Relaxed structures: amorphous SiO2/HfO2 with an oxide layer of 75% Sr and 25% P

Each slab has the added oxide between SiO2 below and HfO2 above. Learned potentials melted, quenched and relaxed it. DFT then relaxed only its middle, for up to 12 steps.

A slab (Hf24O107P2Si24Sr6), relaxed in r2SCAN:
163
Lattice="10.5 0 0 0 10.5 0 0 0 30" pbc="T T F"
O 7.487 4.775 5.463
O 4.785 4.361 5.572
O 6.222 2.207 5.735
O 2.153 3.563 5.932
O 9.976 4.324 5.896
O 9.567 6.902 5.928
Si 6.265 3.812 6.021
O 1.538 8.068 6.148
O 0.274 1.742 6.221
Si 8.825 5.439 6.225
O 9.984 9.557 6.316
O 6.051 10.086 6.295
O 8.296 1.01 6.388
Si 0.625 3.317 6.466
Si 3.409 4.463 6.455
O 2.889 5.972 6.476
O 4.306 8.141 6.551
Si 6.728 1.001 6.718
Si 10.488 8.053 6.666
Si 9.77 0.587 6.809
Si 2.859 7.511 6.916
Si 5.507 8.925 7.298
O 6.395 3.799 7.641
O 8.242 5.737 7.712
O 6.797 7.999 7.736
O 0.604 3.731 8.02
O 3.838 4.085 7.989
O 6.477 1.127 8.346
O 0.049 7.833 8.317
O 9.853 0.628 8.416
Si 7.15 6.618 8.529
O 2.609 7.785 8.5
O 4.895 9.647 8.616
Si 5.287 4.387 8.65
O 5.663 5.964 8.717
Si 1.286 8.205 9.315
Si 5.586 0.303 9.511
Si 0.826 3.438 9.568
Si 0.338 0.629 9.693
O 1.368 1.894 9.675
O 1.195 9.779 9.707
O 7.772 6.778 9.997
O 5.588 3.777 10.1
O 1.709 4.601 10.238
O 4.554 1.289 10.284
O 9.914 3.444 10.368
O 1.516 7.451 10.713
O 6.24 9.906 10.744
O 9.856 0.855 10.986
O 4.267 8.063 10.974
O 7.722 2.521 11.243
Si 9.305 2.345 11.385
Si 6.466 3.524 11.444
O 3.202 3.209 11.648
Si 7.555 6.503 11.568
Si 2.863 7.521 11.632
Si 2.357 4.56 11.736
Si 5.527 8.793 11.731
Si 4.157 1.929 11.755
O 6.989 5.001 11.921
O 3.132 5.955 12.042
O 6.58 7.639 12.149
O 9.045 6.738 12.192
O 5.498 2.633 12.399
O 3.364 0.803 12.602
O 2.563 8.643 12.749
O 9.865 2.566 12.896
O 1.285 4.351 12.908
O 4.999 9.422 13.142
Si 3.43 9.874 13.452
P 9.534 6.596 13.693
Si 0.062 3.779 13.759
O 9.465 4.989 13.835
O 0.407 7.115 13.881
Sr 0.347 0.553 14.525
O 8.445 7.058 14.614
O 2.721 10.019 14.851
O 8.535 1.191 15.234
O 0.332 3.239 15.233
O 6.771 3.031 15.455
O 3.064 3.505 15.635
P 7.406 1.777 16.061
Sr 4.941 4.699 16.104
Sr 8.389 4.794 16.121
Sr 1.497 8.015 16.111
O 10.232 9.57 16.154
Sr 7.936 8.848 16.254
O 6.398 0.67 16.467
Hf 1.685 4.11 16.728
O 0.035 5.632 16.803
O 2.871 5.9 16.936
O 6.822 6.418 16.899
O 7.962 2.213 17.493
Sr 10.168 0.772 17.971
O 1.736 2.422 18.076
O 1.814 10.132 18.413
O 8.046 10.103 18.431
O 4.842 2.277 18.453
Hf 6.484 0.948 18.646
O 4.979 4.948 18.6
O 8.404 4.869 18.585
O 4.857 7.447 18.594
O 4.829 10.228 18.582
Hf 10.206 6.047 18.714
Hf 3.212 1.068 18.833
O 1.492 4.844 18.773
Hf 6.64 6.297 18.839
O 1.201 7.438 18.833
Hf 3.205 6.255 18.942
O 8.779 7.47 18.904
O 10.083 2.479 19.924
O 6.812 2.444 20.04
Hf 1.357 3.435 20.139
Hf 4.951 3.591 20.08
Hf 4.895 8.851 20.088
Hf 1.56 9.029 20.055
Hf 8.276 9.028 20.088
Hf 8.434 3.628 20.151
O 6.652 7.774 20.29
O 3.117 2.417 20.351
O 3.16 7.763 20.384
O 10.178 9.834 20.448
O 6.603 10.308 20.541
O 3.275 4.962 20.572
O 6.665 4.952 20.579
O 10.167 5.026 20.578
O 3.176 10.31 20.576
O 1.422 3.818 22.225
O 4.924 3.815 22.224
O 8.419 3.817 22.222
O 1.426 9.068 22.229
O 4.92 9.066 22.223
O 8.421 9.066 22.226
O 1.422 1.096 22.421
O 4.92 1.094 22.422
O 8.421 1.093 22.42
O 1.422 6.346 22.42
O 4.922 6.343 22.417
O 8.422 6.345 22.42
Hf 3.172 5.231 22.706
Hf 6.671 5.231 22.706
Hf 10.171 5.233 22.707
Hf 3.171 10.481 22.711
Hf 6.67 10.482 22.708
Hf 10.171 10.483 22.71
Hf 1.421 2.569 23.81
Hf 4.921 2.569 23.81
Hf 8.42 2.569 23.807
Hf 1.423 7.817 23.812
Hf 4.922 7.818 23.808
Hf 8.422 7.818 23.811
O 3.17 1.422 24.236
O 6.672 1.423 24.232
O 10.171 1.424 24.234
O 3.173 3.864 24.182
O 6.671 3.866 24.184
O 10.168 3.865 24.181
O 3.173 6.67 24.233
O 6.672 6.672 24.232
O 10.173 6.672 24.234
O 3.175 9.113 24.188
O 6.669 9.115 24.182
O 10.171 9.114 24.185

A slab (Hf24O107P2Si24Sr6), relaxed in r2SCAN:
163
Lattice="10.5 0 0 0 10.5 0 0 0 29" pbc="T T F"
O 8.751 1.072 5.004
O 0.899 1.515 5.121
O 9.747 3.645 5.212
O 7.981 8.925 5.282
O 6.188 0.344 5.482
O 3.649 1.097 5.536
O 9.071 6.394 5.488
Si 9.928 2.061 5.592
Si 7.746 10.481 5.721
O 7.373 4.471 5.86
Si 8.949 4.845 5.993
Si 2.13 1.106 6.119
Si 8.864 7.868 6.163
O 10.311 8.581 6.242
Si 5.07 1.144 6.334
O 5.533 2.681 6.5
O 1.906 10.106 6.696
Si 6.373 3.944 7.011
O 9.815 1.931 7.221
O 8.029 0.079 7.327
O 2.064 2.247 7.253
O 5.334 5.141 7.352
Si 0.784 9.171 7.379
O 9.45 4.824 7.55
O 8.181 7.773 7.648
O 4.922 0.519 7.834
O 1.421 7.861 8.065
Si 9.256 0.728 8.16
O 7.304 3.575 8.305
O 10.433 10.126 8.391
O 3.167 4.187 8.501
Si 4.35 5.271 8.62
Si 2.384 2.801 8.716
O 3.718 6.763 8.7
Si 9.884 5.379 9.031
Si 2.08 6.884 9.116
O 0.993 5.637 9.152
Si 8.007 7.875 9.225
Si 4.479 0.474 9.382
O 8.669 1.609 9.433
O 3.575 1.83 9.428
Si 8.115 3.137 9.628
O 6.507 7.395 9.647
O 9.123 6.719 9.684
O 3.511 9.702 9.754
O 1.263 2.669 9.875
O 9.367 4.142 9.937
O 8.155 9.363 9.869
O 5.131 4.869 9.966
O 5.817 0.229 10.293
O 2.065 7.587 10.551
O 7.157 3.471 10.929
Si 3.159 8.702 10.987
Si 7.19 10.126 11.061
Si 5.984 7.482 11.201
Si 5.956 4.532 11.306
O 4.439 7.813 11.421
Si 1.399 2.303 11.478
O 6.427 6.032 11.821
O 0.679 0.906 11.882
O 6.82 8.69 11.885
O 7.809 0.682 12.02
O 2.921 2.257 12.04
O 0.607 3.501 12.249
O 2.512 9.531 12.195
O 5.027 3.841 12.398
O 10.364 8.848 12.383
Sr 9.081 6.855 12.556
Si 0.961 9.927 12.572
Si 3.782 3.095 13.141
Sr 8.681 2.52 13.303
O 0.667 5.931 13.449
O 2.753 4.291 13.65
Si 1.098 4.418 13.556
O 8.068 4.833 13.753
O 1.212 10.129 14.241
O 4.325 2.368 14.437
O 0.428 3.606 14.786
O 9.538 0.752 14.938
O 8.704 7.388 14.938
P 0.414 0.334 15.383
Hf 7.716 5.668 15.438
Sr 0.541 7.268 15.435
O 5.734 6.348 15.67
Sr 4.202 4.45 15.949
O 1.334 1.406 15.978
Sr 4.744 0.745 16.182
O 7.077 3.781 16.318
O 5.871 9.151 16.389
Sr 8.262 9.313 16.405
O 9.49 5.173 16.56
O 1.851 5.402 16.602
O 0.324 9.842 16.591
Hf 0.59 3.808 16.781
Hf 5.559 7.503 17.311
O 7.574 7.028 17.549
O 4.798 2.728 17.631
O 2.177 2.83 17.73
O 6.969 1.143 17.947
O 3.503 7.518 17.907
O 10.158 2.214 17.99
Hf 1.248 0.877 18.104
Hf 6.752 3.161 18.07
O 5.591 5.263 18.079
O 0.12 7.364 18.072
O 3.29 0.554 18.205
Hf 9.021 5.957 18.447
Hf 1.977 6.341 18.456
O 0.371 4.708 18.819
O 8.314 4.127 19.107
O 3.34 4.825 19.092
O 8.76 9.523 19.107
Hf 3.577 2.596 19.198
O 5.53 9.188 19.238
O 1.48 9.71 19.349
P 4.854 5.15 19.424
Hf 7.145 0.037 19.58
Hf 3.721 9.826 19.727
Hf 9.989 3.068 19.794
Hf 10.379 8.46 19.865
O 1.492 1.904 20.007
O 5.294 3.774 19.975
O 4.834 1.095 20.114
O 5.048 6.46 20.123
O 8.93 6.973 20.148
O 8.556 1.597 20.181
O 1.504 7.113 20.217
O 3.342 -0.001 21.768
O 10.341 0.004 21.77
O 3.34 5.247 21.773
O 6.842 5.248 21.77
O 10.348 5.255 21.775
O 6.846 10.498 21.768
O 3.343 2.525 21.965
O 6.845 2.525 21.964
O 10.344 2.532 21.961
O 3.343 7.774 21.967
O 6.845 7.774 21.965
O 10.345 7.78 21.964
Hf 1.591 1.413 22.25
Hf 5.093 1.411 22.252
Hf 8.595 1.412 22.254
Hf 1.593 6.662 22.259
Hf 5.093 6.661 22.256
Hf 8.595 6.663 22.255
Hf 3.343 3.996 23.356
Hf 6.844 3.996 23.354
Hf 10.345 3.998 23.356
Hf 3.344 9.248 23.352
Hf 6.846 9.247 23.353
Hf 10.345 9.25 23.354
O 1.592 0.042 23.723
O 5.093 0.04 23.725
O 8.592 0.041 23.729
O 1.594 5.291 23.735
O 5.092 5.289 23.728
O 8.591 5.29 23.726
O 1.592 2.848 23.78
O 5.094 2.848 23.778
O 8.596 2.849 23.782
O 1.594 8.101 23.783
O 5.094 8.099 23.779
O 8.595 8.099 23.781

A slab (Hf24O107P2Si24Sr6), relaxed in r2SCAN:
163
Lattice="10.5 0 0 0 10.5 0 0 0 30" pbc="T T F"
O 8.5 3.417 5.189
O 6.526 1.433 5.708
Si 7.221 2.867 6.109
O 3.839 0.305 6.277
O 5.876 3.805 6.322
Si 9.366 3.855 6.579
Si 5.399 0.698 6.674
O 9.153 5.465 6.731
O 0.466 3.497 6.799
O 6.089 9.77 6.942
O 1.533 9.385 7.129
Si 2.679 0.043 7.425
O 3.312 3.668 7.422
O 8.234 2.994 7.461
O 7.688 7.738 7.519
Si 4.943 3.433 7.633
O 1.906 1.447 7.657
Si 1.785 3.06 7.724
O 5.182 1.82 7.864
Si 8.811 6.591 7.852
O 10.291 7.312 8.044
Si 6.584 8.789 8.109
Si 1.046 8.331 8.307
O 5.242 8.067 8.732
O 5.672 4.279 8.812
O 2.461 7.602 8.751
O 3.459 9.999 8.771
O 8.081 5.749 9.05
O 1.367 3.552 9.22
O 7.314 9.8 9.158
Si 3.756 8.474 9.303
O 0.505 9.265 9.521
Si 6.824 4.96 9.694
Si 1.952 3.715 10.725
O 7.494 3.841 10.656
O 6.05 5.997 10.68
Si 7.534 10.086 10.719
O 3.496 3.222 10.883
O 3.778 8.162 10.868
Si 10.462 9.834 10.93
O 10.256 0.935 11.072
O 1.755 5.299 11.119
O 8.902 9.22 11.159
O 7.789 1.085 11.252
O 9.698 5.021 11.441
O 6.178 9.678 11.481
Si 8.372 4.266 11.943
O 1.183 2.93 11.956
Si 0.521 5.599 12.14
O 1.008 9.435 12.106
Si 9.1 1.369 12.217
Si 4.251 3.008 12.336
Si 5.941 5.681 12.266
O 4.963 1.563 12.399
O 5.253 4.255 12.543
O 0.139 7.12 12.468
Si 4 8.068 12.466
O 8.872 2.929 12.693
Si 5.481 0.034 12.759
O 7.491 5.399 12.797
O 5.193 6.991 12.876
O 4.19 9.577 12.971
O 2.623 7.538 13.147
Si 1.147 8.212 13.168
O 9.315 0.47 13.512
O 3.169 3.305 13.537
Si 1.534 3.363 13.513
O 0.886 4.894 13.576
Sr 8.358 8.688 13.76
O 6.553 10.416 13.903
O 0.585 8.537 14.616
O 0.99 2.671 14.822
O 3.535 1.021 15.197
Sr 0.526 0.399 15.355
O 3.748 8.967 15.65
Sr 7.154 0.739 16.003
O 7.739 8.194 15.992
Sr 10.156 4.232 16.206
P 3.698 10.374 16.185
O 7.929 3.154 16.309
Sr 3.301 3.178 16.547
Sr 1.996 7.699 16.624
O 9.229 0.31 16.899
O 8.629 5.989 16.908
O 4.99 0.184 17.022
O 1.825 5.235 16.972
P 7.583 7.135 17.045
O 5.455 4.121 17.08
O 2.354 10.443 17.062
O 6.148 6.643 17.197
Si 6.88 3.48 17.439
O 6.648 2.127 18.372
O 7.989 7.578 18.505
O 3.57 6.796 18.605
O 0.425 1.583 18.723
O 7.346 4.49 18.732
Hf 5.193 5.562 18.743
Hf 9.271 0.267 18.819
O 3.651 1.643 18.786
O 0.039 4.287 18.812
O 0.256 6.83 18.766
O 0.396 9.489 18.809
O 3.571 4.265 18.851
O 7.224 10.047 18.913
Hf 1.882 5.505 19.015
O 3.756 9.558 19.048
Hf 5.363 0.395 19.12
Hf 2.035 0.329 19.194
Hf 9.075 5.742 19.198
O 8.83 1.863 20.146
O 5.683 7.099 20.069
Hf 0.184 2.902 20.314
Hf 3.802 8.084 20.335
Hf 7.304 8.464 20.31
Hf 3.679 2.934 20.377
Hf 7.155 3.023 20.356
Hf 0.296 8.178 20.377
O 5.486 1.794 20.634
O 5.46 4.383 20.63
O 2.027 7.027 20.551
O 1.964 1.785 20.682
O 8.973 7.059 20.685
O 9.068 9.599 20.728
O 1.875 4.298 20.751
O 8.914 4.341 20.807
O 1.951 9.56 20.836
O 5.53 9.553 20.815
O 3.726 8.438 22.446
O 0.227 3.194 22.454
O 3.724 3.187 22.455
O 7.221 3.191 22.458
O 0.225 8.444 22.455
O 7.225 8.442 22.451
O 0.227 0.47 22.641
O 3.727 0.465 22.649
O 7.227 0.47 22.644
O 3.725 5.713 22.642
O 7.226 5.717 22.645
O 0.224 5.721 22.652
Hf 1.972 4.602 22.937
Hf 5.475 4.598 22.936
Hf 8.976 4.604 22.939
Hf 1.976 9.852 22.933
Hf 5.477 9.852 22.933
Hf 8.977 9.853 22.933
Hf 0.227 1.937 24.035
Hf 3.726 1.936 24.04
Hf 7.226 1.935 24.039
Hf 0.226 7.191 24.04
Hf 3.726 7.186 24.03
Hf 7.226 7.189 24.034
O 1.972 3.229 24.412
O 5.471 3.231 24.415
O 8.978 3.229 24.409
O 1.978 8.481 24.406
O 5.475 8.481 24.404
O 8.975 8.483 24.407
O 1.974 0.787 24.462
O 5.479 0.789 24.46
O 8.977 0.788 24.461
O 1.978 6.04 24.463
O 5.476 6.039 24.457
O 8.973 6.041 24.468

A slab (Hf24O107P2Si24Sr6), relaxed in r2SCAN:
163
Lattice="10.5 0 0 0 10.5 0 0 0 29" pbc="T T F"
O 1.021 2.878 5.174
O 8.848 3.365 5.154
O 9.662 0.844 5.304
O 3.728 3.622 5.339
O 8.934 8.699 5.301
O 1.872 5.429 5.361
O 8.555 5.945 5.383
O 5.6 1.878 5.642
O 6.349 4.383 5.636
Si 10.038 2.383 5.694
Si 2.183 3.877 5.769
Si 7.954 4.515 5.9
O 3.03 7.819 5.988
Si 8.817 10.15 6.036
Si 5.149 3.364 6.088
Si 9.135 7.288 6.103
O 4.617 9.996 6.156
O 7.244 10.468 6.153
Si 1.817 6.752 6.316
O 0.26 7.228 6.28
Si 5.798 0.552 6.533
Si 4.233 8.568 6.823
O 5.679 7.827 7.018
O 10.024 2.492 7.322
O 2.139 3.711 7.39
O 8.171 4.303 7.515
O 8.223 7.359 7.462
O 9.385 9.998 7.537
O 4.959 3.397 7.715
O 2.187 6.271 7.827
O 5.723 0.973 8.115
Si 6.803 7.678 8.187
Si 9.48 3.697 8.264
O 3.749 8.803 8.337
O 1.15 9.013 8.335
O 0.044 4.913 8.366
Si 1.66 4.864 8.423
Si 4.813 2.151 8.748
Si 10.202 9.527 8.819
O 3.208 1.89 9.079
O 6.21 6.533 9.173
O 6.981 8.98 9.157
Si 2.496 8.988 9.311
O 9.418 8.385 9.714
O 10.37 0.314 9.775
O 9.098 3.263 9.777
O 2.142 4.608 9.946
O 5.159 1.83 10.337
O 2.982 10.197 10.279
O 2.338 7.812 10.393
Si 8.002 8.809 10.43
Si 3.631 1.14 10.51
Si 6.044 6.587 10.774
O 6.293 5.084 11.239
O 7.229 7.635 11.337
O 8.35 10.116 11.29
Si 9.912 0.229 11.353
Si 9.419 3.251 11.372
O 4.63 7.066 11.427
Si 1.748 4.655 11.532
O 0.171 4.268 11.71
O 9.883 1.791 11.844
Si 3.034 7.353 11.769
O 3.392 1.343 12.1
O 2.125 6.085 12.165
O 0.42 9.927 12.228
O 8.114 3.605 12.28
O 2.716 3.693 12.387
Si 6.627 4.24 12.581
O 5.367 3.203 12.797
Si 3.83 2.671 12.981
O 3.032 8.364 13.04
O 7.167 0.007 13.909
O 6.725 5.174 13.872
Sr 1.331 0.505 14.01
Sr 6.747 7.719 14.009
O 9.067 8.853 14.292
O 3.615 2.313 14.517
P 3.442 8.318 14.616
O 4.82 8.974 14.675
P 8.432 10.262 14.686
O 9.5 0.812 14.751
O 3.5 6.859 15.041
O 2.417 9.236 15.289
Sr 8.788 4.492 15.431
O 10.411 6.28 15.534
Sr 5.348 0.754 15.607
Sr 4.925 4.438 15.606
O 7.717 6.738 16.084
Hf 9.482 7.824 16.055
O 7.896 9.806 16.123
O 6.715 2.754 16.152
Sr 1.88 6.26 17.055
O 0.518 8.531 17.326
O 0.566 4.109 17.502
O 3.359 4.237 17.586
O 0.82 1.078 17.72
O 3.331 1.081 17.687
O 5.941 4.874 17.687
O 3.238 8.218 17.817
O 8.555 1.197 17.915
O 8.441 4.567 17.856
O 8.675 8.036 17.986
Hf 2.027 9.823 18.006
O 6.004 0.643 18.148
Hf 1.929 2.798 18.118
Hf 7.244 2.848 18.053
Hf 7.535 9.858 18.111
Hf 7.23 6.408 18.219
O 6.143 8.355 18.271
Hf 4.572 4.647 19.248
O 0.539 6.311 19.176
Hf 9.985 1.136 19.344
Hf 4.506 1.216 19.346
Hf 9.964 4.555 19.256
O 5.741 2.895 19.393
Hf 4.452 7.908 19.356
Hf 10.129 8.024 19.385
O 5.782 6.31 19.647
O 0.755 9.778 19.587
O 0.638 2.828 19.682
O 3.251 2.825 19.786
O 8.604 2.842 19.802
O 3.3 6.26 19.777
O 8.565 6.297 19.809
O 3.539 9.869 19.762
O 8.61 9.872 19.809
O 4.5 1.08 21.47
O 9.748 1.077 21.45
O 4.498 4.579 21.469
O 9.748 4.572 21.454
O 4.501 8.074 21.468
O 9.748 8.078 21.452
O 7.219 4.575 21.648
O 7.22 8.073 21.645
O 1.972 1.076 21.657
O 7.219 1.073 21.654
O 1.974 4.572 21.66
O 1.975 8.078 21.659
Hf 8.337 2.825 21.932
Hf 8.338 6.324 21.932
Hf 8.336 9.824 21.931
Hf 3.09 2.824 21.955
Hf 3.091 6.326 21.953
Hf 3.089 9.827 21.952
Hf 0.496 1.074 23.04
Hf 0.5 4.571 23.042
Hf 5.756 4.574 23.049
Hf 0.499 8.075 23.04
Hf 5.757 8.071 23.047
Hf 5.755 1.072 23.052
O 4.461 2.828 23.429
O 9.705 2.823 23.407
O 4.46 6.325 23.428
O 9.706 6.325 23.407
O 4.46 9.827 23.424
O 9.704 9.83 23.406
O 1.647 2.821 23.477
O 6.904 2.825 23.465
O 1.646 6.324 23.469
O 6.904 6.324 23.463
O 1.645 9.824 23.473
O 6.903 9.818 23.465

A slab (Hf24O107P2Si24Sr6), relaxed in r2SCAN:
163
Lattice="10.5 0 0 0 10.5 0 0 0 30" pbc="T T F"
O 0.058 4.29 5.389
O 0.013 8.662 5.381
O 9.067 2.102 5.497
O 8.322 10.027 5.459
O 1.52 6.485 5.631
O 8.272 7.332 5.654
O 2.578 8.879 5.72
O 6.614 1.457 5.778
O 2.605 4.09 5.754
O 8.034 4.657 5.851
Si 9.034 8.709 6.03
Si 8.101 0.973 6.133
Si 9.26 3.594 6.058
Si 1.323 4.971 6.128
Si 1.286 8.006 6.109
O 4.821 10.1 6.144
O 4.25 2.17 6.238
O 4.728 7.453 6.275
Si 5.319 1.043 6.634
O 4.949 4.838 6.576
Si 3.943 8.838 6.571
Si 3.852 3.66 6.666
Si 8.076 6.075 6.658
Si 5.199 6.271 7.281
O 6.773 6.34 7.542
O 9.481 3.463 7.675
O 9.29 6.03 7.739
O 1.049 8.034 7.721
O 9.126 8.83 7.655
O 8.233 0.871 7.756
O 1.112 4.947 7.756
O 3.565 8.89 8.15
O 5.707 0.946 8.224
O 3.523 3.583 8.226
Si 10.117 4.784 8.379
O 4.507 6.543 8.728
Si 10.39 8.672 8.657
Si 7.152 0.854 8.975
O 1.491 1.993 9.003
O 0.222 10.209 8.964
Si 3.602 7.728 9.362
Si 2.827 2.853 9.497
Si 0.725 0.883 9.898
O 10.378 5.2 9.934
O 2.167 7.061 9.858
O 10.151 7.768 9.95
O 7.226 2.028 10.145
O 7.207 10.168 10.124
O 3.833 1.806 10.257
Si 0.726 6.612 10.467
O 10.024 1.74 10.581
O 2.449 3.927 10.683
O 4.364 8.245 10.7
O 1.553 0.131 11.072
Si 7.083 0.834 11.306
O 4.268 5.74 11.352
Si 4.294 1.807 11.824
Si 3.36 4.535 11.927
Sr 8.602 5.991 11.93
Si 4.915 7.19 11.869
O 5.656 0.939 12.043
O 0.548 6.567 12.031
O 6.481 6.875 12
Si 9.614 1.817 12.133
O 4.54 3.359 12.234
O 8.335 0.805 12.337
O 9.063 3.287 12.573
Si 1.719 0.406 12.669
O 3.125 1.234 12.794
O 0.417 1.429 13.023
O 2.772 4.936 13.336
O 4.314 7.441 13.34
O 1.594 9.769 13.736
Sr 1.958 7.354 13.837
Sr 5.329 5.259 14.039
Si 8.586 3.557 14.145
O 8.164 5.106 14.22
O 7.139 2.681 14.264
O 9.688 3.069 15.181
O 4.948 3.145 15.468
P 6.368 2.579 15.627
Sr 0.676 1.071 15.66
O 0.34 7.37 15.91
O 6.092 1.107 15.994
Sr 9.631 5.208 16.437
O 9.837 9.693 16.452
O 7.201 3.364 16.627
O 2.617 0.203 16.805
Hf 4.072 1.589 16.917
P 10.083 8.258 16.897
O 2.634 2.91 17.163
O 8.69 7.595 17.177
Sr 7.563 10.36 17.562
O 0.464 8.292 18.243
O 5.316 2.409 18.354
O 6.179 8.6 18.406
O 8.392 5.051 18.456
O 5.844 5.186 18.52
O 0.621 5.359 18.52
O 4.288 0.282 18.588
O 0.986 1.457 18.629
O 3.139 5.297 18.624
Hf 7.06 6.833 18.636
O 8.335 1.958 18.737
Hf 7.087 3.503 18.845
Hf 1.738 3.597 18.817
Hf 2.26 10.341 18.856
O 3.163 8.459 19.123
Hf 1.976 6.808 19.225
O 9.056 10.074 19.323
Hf 9.863 1.391 19.927
O 10.465 3.393 19.872
O 8.536 7.158 19.857
Hf 4.528 5.141 20.142
Hf 4.988 8.803 20.12
Hf 4.796 1.539 20.162
Hf 9.578 5.256 20.23
O 5.633 6.928 20.221
Hf 9.874 8.639 20.315
O 2.888 3.518 20.51
O 0.922 9.943 20.505
O 6.061 0.056 20.587
O 3.013 0.764 20.581
O 5.644 3.367 20.555
O 0.547 6.953 20.664
O 7.99 3.952 20.758
O 2.99 6.342 20.959
O 8.725 1.113 21.654
O 0.741 1.673 21.844
O 3.777 9.159 21.848
O 0.484 4.853 21.98
O 8.759 5.97 22.041
O 8.931 8.8 22.097
O 5.342 5.184 22.157
O 6.246 8.558 22.238
Hf 2.135 0.007 22.438
Hf 1.85 3.353 22.403
Hf 6.834 3.665 22.424
Hf 7.276 10.404 22.506
O 6.139 1.743 22.578
Hf 1.741 6.614 22.66
O 1.284 8.583 22.774
O 3.162 1.903 22.93
Hf 7.413 7.087 23.186
Hf 9.833 1.588 23.348
O 2.778 4.809 23.409
O 8.467 3.084 23.47
Hf 9.622 4.896 23.566
Hf 4.621 8.723 23.641
Hf 10.006 8.867 23.807
O 7.344 5.159 23.872
O 3.325 7.137 23.867
O 8.656 0.045 24.014
O 0.654 0.139 23.959
Hf 4.748 1.494 24.011
O 0.429 3.277 23.991
Hf 4.632 5.396 23.972
O 0.205 6.556 24.052
O 5.94 10.304 24.132
O 3.426 10.286 24.171
O 5.71 7.109 24.405
O 5.079 3.444 24.486
O 8.472 7.845 24.578

A slab (Hf24O107P2Si24Sr6), relaxed in r2SCAN:
163
Lattice="10.5 0 0 0 10.5 0 0 0 29" pbc="T T F"
O 4.976 3.59 5.101
O 7.311 4.863 5.152
O 5.118 6.359 5.161
O 6.064 8.851 5.213
O 5.819 0.955 5.302
O 8.28 0.032 5.433
O 8.697 2.614 5.407
O 0.345 1.408 5.479
O 3.318 1.573 5.579
Si 5.746 4.946 5.617
O 3.46 8.271 5.816
Si 6.719 10.214 5.838
Si 4.845 2.131 5.853
O 9.864 5.05 5.91
Si 5.002 7.804 5.89
Si 9.296 1.217 5.983
Si 8.514 4.124 5.964
Si 1.825 1.175 6.157
O 1.703 10.051 6.162
O 1.164 7.209 6.368
Si 2.095 8.552 6.643
Si 0.31 5.913 6.942
O 5.679 4.941 7.25
O 1.847 2.175 7.445
O 5.481 2.404 7.363
O 7.958 3.794 7.461
O 5.318 7.782 7.49
O 6.62 9.999 7.475
O 9.252 0.925 7.612
O 1.253 4.799 7.674
Si 6.4 3.652 7.934
O 9.771 6.56 7.967
O 2.117 8.838 8.241
Si 1.799 3.466 8.423
Si 5.643 9.071 8.424
O 8.858 8.914 8.641
O 4.357 10.012 8.742
Si 9.003 0.044 8.923
O 3.145 3.898 9.222
Si 9.538 7.521 9.229
Si 2.905 9.633 9.395
O 6.484 3.838 9.504
O 0.809 2.764 9.594
O 7.76 0.758 9.727
O 10.331 0.256 9.808
O 2.369 0.565 9.921
O 6.208 8.639 9.869
O 0.447 7.569 10.02
O 8.501 6.811 10.243
Si 0.971 1.308 10.318
O 2.801 8.527 10.566
Si 3.172 4.356 10.834
O 2.521 5.891 10.792
Si 1.776 7.316 10.918
Si 6.269 4.025 11.078
Si 7.406 1.147 11.262
O 4.771 4.604 11.306
Si 6.066 8.871 11.477
O 6.504 2.474 11.584
O 2.479 3.272 11.727
O 7.33 5.072 11.787
Si 8.067 6.548 11.77
O 6.578 10.386 11.857
O 0.771 1.143 11.952
O 8.741 1.288 12.113
O 6.928 7.651 12.159
O 4.675 8.828 12.213
O 1.315 7.489 12.466
O 9.875 9.367 12.51
Si 9.979 0.476 12.778
O 9.297 6.814 12.816
Si 10.43 7.981 13.188
Sr 4.33 0.453 13.293
Sr 4.705 6.871 13.537
Sr 1.441 2.666 13.85
O 3.051 5.075 13.854
O 4.149 2.755 14.162
O 10.072 0.871 14.301
P 3.923 4.157 14.738
O 0.37 8.202 14.728
O 2.413 0.45 14.871
O 5.275 4.87 14.929
O 10.418 3.996 15.209
O 5.393 10.318 15.407
O 3.229 8.09 15.456
O 6.1 7.369 15.561
O 8.11 4.924 15.663
Sr 1.693 6.071 15.706
Hf 1.674 9.492 15.917
O 3.111 3.981 16.03
Sr 8.706 0.854 16.286
P 9.415 4.413 16.263
Hf 4.936 8.746 16.437
Sr 3.991 1.668 16.458
Hf 6.375 5.636 16.609
O 0.397 0.153 17.064
O 10.149 5.547 17.056
O 9.033 3.246 17.244
O 5.851 3.713 17.405
O 3.224 9.819 17.409
O 4.812 6.578 17.716
O 0.838 8.167 17.689
O 7.723 6.336 17.959
O 5.655 9.675 18.244
O 8.633 9.861 18.359
O 3.595 2.514 18.719
Hf 0.196 6.546 18.741
O 0.602 3.226 18.938
O 2.005 5.886 18.873
Hf 0.079 9.872 18.855
O 7.399 1.705 19.042
Hf 5.706 2.971 19.178
Hf 3.814 10.012 19.331
Hf 9.047 2.985 19.364
Hf 3.819 6.301 19.367
O 1.932 0.36 19.535
Hf 7.119 9.97 19.585
Hf 2.013 2.35 19.804
O 7.232 4.19 19.801
O 9.607 5.072 19.887
Hf 7.62 6.161 19.856
O 9.97 1.177 20.027
O 10.148 8.072 19.992
O 4.141 8.172 20.009
O 5.083 0.945 20.065
O 4.723 4.676 20.054
O 6.994 8.074 20.115
O 3.389 6.382 21.649
O 8.636 6.387 21.649
O 3.386 9.899 21.646
O 8.635 9.898 21.645
O 3.386 2.889 21.654
O 8.637 2.885 21.653
O 5.912 2.884 21.843
O 0.659 6.385 21.846
O 5.91 6.38 21.849
O 0.659 9.889 21.842
O 5.909 9.884 21.846
O 0.662 2.888 21.852
Hf 4.793 1.135 22.135
Hf 10.043 1.137 22.137
Hf 4.793 4.631 22.14
Hf 10.045 4.634 22.14
Hf 4.799 8.133 22.136
Hf 10.046 8.137 22.133
Hf 2.13 2.886 23.24
Hf 7.377 2.882 23.235
Hf 2.131 6.385 23.231
Hf 7.381 6.381 23.234
Hf 2.13 9.889 23.23
Hf 7.381 9.886 23.231
O 3.419 1.137 23.608
O 8.668 1.134 23.61
O 3.421 4.636 23.612
O 8.669 4.636 23.609
O 3.423 8.138 23.602
O 8.673 8.138 23.602
O 0.977 1.134 23.664
O 6.226 1.135 23.66
O 0.981 4.638 23.666
O 6.229 4.63 23.665
O 0.984 8.137 23.654
O 6.234 8.132 23.661
